Relaxed surfaces of W2Re10C7 (P63/mmc)

Miller indices refer to the conventional cell with roughly a = 2.9 Å, c = 60.6 Å. A slab's termination, or an adsorbate's site, needn't be the most stable one. Unless it was free, the lattice is the bulk crystal's, which may come from another functional.

A (0001) slab (28 C, 40 Re and 8 W atoms), relaxed in r2SCAN with the first 66 atoms held:
76
Lattice="2.8579 0 0 0 4.9501 0 0 0 75.3653" pbc="T T F"
C 0 1.65 12.293
C 1.429 4.125 12.293
Re 1.429 0.825 13.679
Re 0 3.3 13.679
Re 0 1.65 15.816
Re 1.429 4.125 15.816
C 1.429 0.825 17.202
C 0 3.3 17.202
Re 0 1.65 18.605
Re 1.429 4.125 18.605
Re 1.429 0.825 20.739
Re 0 3.3 20.739
C 0 1.65 22.107
C 1.429 4.125 22.107
W 1.429 0.825 23.558
W 0 3.3 23.558
C 0 1.65 24.988
C 1.429 4.125 24.988
W 1.429 0.825 26.417
W 0 3.3 26.417
C 0 1.65 27.868
C 1.429 4.125 27.868
Re 1.429 0.825 29.237
Re 0 3.3 29.237
Re 0 1.65 31.371
Re 1.429 4.125 31.371
C 1.429 0.825 32.774
C 0 3.3 32.774
Re 0 1.65 34.159
Re 1.429 4.125 34.159
Re 1.429 0.825 36.297
Re 0 3.3 36.297
C 0 1.65 37.683
C 1.429 4.125 37.683
Re 1.429 0.825 39.083
Re 0 3.3 39.083
Re 0 1.65 41.205
Re 1.429 4.125 41.205
C 1.429 0.825 42.606
C 0 3.3 42.606
Re 0 1.65 43.992
Re 1.429 4.125 43.992
Re 1.429 0.825 46.129
Re 0 3.3 46.129
C 0 1.65 47.514
C 1.429 4.125 47.514
Re 1.429 0.825 48.917
Re 0 3.3 48.917
Re 0 1.65 51.051
Re 1.429 4.125 51.051
C 1.429 0.825 52.42
C 0 3.3 52.42
W 0 1.65 53.871
W 1.429 4.125 53.871
C 1.429 0.825 55.3
C 0 3.3 55.3
W 0 1.65 56.73
W 1.429 4.125 56.73
C 1.429 0.825 58.181
C 0 3.3 58.181
Re 0 1.65 59.55
Re 1.429 4.125 59.55
Re 1.429 0.825 61.683
Re 0 3.3 61.683
C 0 1.65 63.086
C 1.429 4.125 63.086
C 1.429 0.717 7.731
Re 0 1.675 8.727
Re 1.429 4.07 8.814
Re 1.429 0.801 10.889
Re 0 3.316 10.905
Re 1.429 0.843 64.462
Re 0 3.274 64.478
Re 0 1.6 66.563
Re 1.429 4.15 66.644
C 0 3.198 67.644

A (0001) slab (14 C, 20 Re and 4 W atoms), relaxed in r2SCAN with the first 32 atoms held:
38
Lattice="2.8579 0 0 -1.429 2.475 0 0 0 73.2314" pbc="T T F"
C 1.429 0.825 11.619
W 0 1.65 13.049
C 1.429 0.825 14.5
Re 0 1.65 15.868
Re 1.429 0.825 18.002
C 0 1.65 19.405
Re 1.429 0.825 20.791
Re 0 1.65 22.928
C 1.429 0.825 24.314
Re 0 1.65 25.714
Re 1.429 0.825 27.837
C 0 1.65 29.237
Re 1.429 0.825 30.623
Re 0 1.65 32.76
C 1.429 0.825 34.146
Re 0 1.65 35.549
Re 1.429 0.825 37.683
C 0 1.65 39.051
W 1.429 0.825 40.503
C 0 1.65 41.932
W 1.429 0.825 43.361
C 0 1.65 44.812
Re 1.429 0.825 46.181
Re 0 1.65 48.315
C 1.429 0.825 49.718
Re 0 1.65 51.103
Re 1.429 0.825 53.241
C 0 1.65 54.627
Re 1.429 0.825 56.027
Re 0 1.65 58.149
C 1.429 0.825 59.55
Re 0 1.65 60.936
Re 0 1.65 7.415
C 1.429 0.825 8.703
W 0 1.65 10.197
Re 1.429 0.825 63.04
C 0 1.65 64.507
Re 1.429 0.825 65.798
